Relaxed structures from a DFT study of Nb on Mo's site beside a vacancy of S in free-standing monolayer 2H-MoS2

They can include metastable forms and reference structures, such as a clean host or a free molecule. Learned potentials proposed many of the starting structures, and made any amorphous part.

A slab (Mo35NbS71, charge -1), relaxed in rev-vdW-DF2:
107
Lattice="19.0201 0 0 -9.5101 16.4719 0 0 0 19" pbc="T T F"
S 0 1.864 7.841
S 3.169 1.847 7.943
S 15.851 1.847 7.943
S -1.603 4.577 7.928
S 1.603 4.577 7.928
S -7.918 15.534 7.933
S 7.918 15.534 7.933
S 6.341 1.836 8.002
S 9.51 1.835 8.017
S 12.679 1.836 8.002
S 4.76 4.581 7.999
S 7.926 4.578 8.021
S 11.094 4.578 8.021
S 14.26 4.581 7.998
S -3.176 7.323 7.995
S 0 7.335 7.974
S 3.176 7.323 7.995
S 6.342 7.322 8.019
S 9.51 7.321 8.027
S 12.678 7.322 8.019
S -4.755 10.064 8.012
S -1.587 10.071 8
S 1.587 10.071 8
S 4.755 10.064 8.012
S 7.925 10.064 8.021
S 11.095 10.065 8.021
S -6.338 12.803 8.002
S -3.168 12.81 8.004
S 0 12.813 8.004
S 3.168 12.81 8.004
S 6.338 12.803 8.002
S 9.51 12.807 8.006
S -4.744 15.554 7.985
S -1.581 15.559 8.004
S 1.581 15.559 8.004
S 4.745 15.554 7.985
Mo -1.53 2.742 9.449
Mo 1.53 2.742 9.449
Mo 3.159 0.017 9.518
Mo 15.862 0.017 9.518
Nb 0 0.067 9.48
Mo -3.157 5.481 9.548
Mo 0 5.469 9.502
Mo 3.157 5.481 9.549
Mo 6.337 0.002 9.564
Mo 9.51 0 9.576
Mo 12.684 0.002 9.564
Mo 4.734 2.747 9.551
Mo 7.918 2.744 9.582
Mo 11.102 2.744 9.582
Mo 14.286 2.747 9.551
Mo 6.333 5.489 9.581
Mo 9.51 5.49 9.592
Mo 12.687 5.489 9.581
Mo -4.748 8.232 9.579
Mo -1.583 8.231 9.557
Mo 1.583 8.231 9.557
Mo 4.748 8.232 9.579
Mo 7.923 8.237 9.591
Mo 11.097 8.237 9.591
Mo -6.335 10.983 9.581
Mo -3.168 10.981 9.574
Mo 0 10.98 9.568
Mo 3.168 10.981 9.574
Mo 6.335 10.983 9.581
Mo 9.51 10.986 9.584
Mo -7.923 13.731 9.559
Mo -4.757 13.73 9.564
Mo -1.585 13.728 9.571
Mo 1.585 13.728 9.571
Mo 4.757 13.73 9.564
Mo 7.923 13.731 9.558
S 3.061 1.836 11.069
S 6.309 1.829 11.134
S 9.51 1.828 11.147
S 12.711 1.829 11.134
S 15.959 1.837 11.069
S -1.528 4.505 11.074
S 1.528 4.505 11.074
S 4.728 4.565 11.13
S 14.292 4.565 11.13
S -3.15 7.3 11.131
S 0 7.284 11.101
S 3.15 7.301 11.131
S -4.747 10.066 11.146
S -1.581 10.056 11.133
S 1.581 10.056 11.133
S 4.747 10.066 11.146
S -6.343 12.827 11.137
S -3.174 12.817 11.137
S 0 12.81 11.137
S 3.174 12.817 11.137
S 6.343 12.828 11.137
S 9.51 12.834 11.133
S -7.934 15.611 11.104
S -4.781 15.577 11.113
S -1.593 15.559 11.138
S 1.593 15.559 11.138
S 4.781 15.577 11.112
S 7.935 15.611 11.104
S 7.916 4.572 11.153
S 11.104 4.572 11.153
S 6.329 7.318 11.152
S 9.51 7.322 11.159
S 12.691 7.318 11.152
S 7.922 10.075 11.153
S 11.098 10.075 11.153

A slab (Mo35NbS71, charge -2, net moment 1 μB), relaxed in rev-vdW-DF2:
107
Lattice="19.0201 0 0 -9.5101 16.4719 0 0 0 19" pbc="T T F"
S 0 1.879 7.838
S 3.206 1.83 7.917
S 15.815 1.83 7.918
S -1.597 4.599 7.92
S 1.597 4.599 7.92
S -7.924 15.544 7.948
S 7.924 15.544 7.949
S 6.355 1.828 7.996
S 9.51 1.83 8.015
S 12.666 1.828 7.996
S 4.764 4.581 7.993
S 7.929 4.578 8.02
S 11.091 4.578 8.02
S 14.256 4.581 7.993
S -3.176 7.33 7.997
S 0 7.336 7.979
S 3.176 7.329 7.997
S 6.343 7.327 8.023
S 9.51 7.327 8.033
S 12.677 7.327 8.024
S -4.756 10.069 8.021
S -1.586 10.072 8.008
S 1.586 10.072 8.008
S 4.757 10.069 8.022
S 7.926 10.073 8.032
S 11.094 10.073 8.032
S -6.341 12.81 8.012
S -3.166 12.806 8.01
S 0 12.808 8.01
S 3.166 12.806 8.01
S 6.341 12.81 8.013
S 9.51 12.817 8.022
S -4.736 15.545 7.982
S 4.737 15.545 7.983
S -1.577 15.55 8.005
S 1.578 15.551 8.005
Mo 1.592 2.72 9.414
Mo 17.428 2.721 9.414
Mo 3.175 0.014 9.515
Mo 15.846 0.014 9.516
Nb 0.001 0.103 9.501
Mo 4.748 2.736 9.54
Mo 14.272 2.737 9.54
Mo -3.159 5.482 9.539
Mo 0 5.473 9.503
Mo 3.159 5.482 9.539
Mo 7.923 2.741 9.58
Mo 11.098 2.741 9.58
Mo 6.335 5.488 9.578
Mo 9.51 5.49 9.592
Mo 12.685 5.488 9.579
Mo -4.748 8.235 9.583
Mo -1.582 8.234 9.562
Mo 1.582 8.234 9.562
Mo 4.748 8.234 9.583
Mo 7.923 8.241 9.597
Mo 11.098 8.241 9.597
Mo -6.335 10.989 9.591
Mo -3.166 10.982 9.582
Mo 0 10.979 9.577
Mo 3.166 10.982 9.582
Mo 6.335 10.989 9.591
Mo 9.51 10.994 9.596
Mo -7.922 13.741 9.571
Mo -4.75 13.729 9.57
Mo -1.583 13.724 9.576
Mo 1.583 13.724 9.577
Mo 4.75 13.729 9.571
Mo 7.923 13.741 9.571
Mo -3.166 16.469 9.562
Mo 0 16.467 9.577
Mo 3.166 16.469 9.563
S 3.078 1.828 11.071
S 6.314 1.826 11.131
S 9.51 1.825 11.146
S 12.706 1.826 11.131
S 15.942 1.829 11.07
S -1.54 4.482 11.054
S 1.541 4.482 11.053
S 4.727 4.558 11.118
S 14.293 4.558 11.118
S -3.149 7.295 11.131
S 0 7.279 11.106
S 3.149 7.294 11.131
S -1.58 10.054 11.142
S 1.58 10.054 11.142
S -6.34 12.835 11.146
S -3.171 12.816 11.145
S 0 12.809 11.145
S 3.17 12.816 11.145
S 6.34 12.835 11.146
S 9.51 12.846 11.145
S -7.927 15.63 11.115
S -4.773 15.576 11.113
S -1.591 15.557 11.14
S 1.591 15.557 11.141
S 4.773 15.576 11.114
S 7.929 15.629 11.115
S 7.916 4.569 11.151
S 11.105 4.569 11.151
S 6.328 7.314 11.153
S 9.51 7.321 11.162
S 12.692 7.315 11.153
S -4.747 10.066 11.153
S 4.747 10.065 11.153
S 7.922 10.078 11.162
S 11.099 10.078 11.162
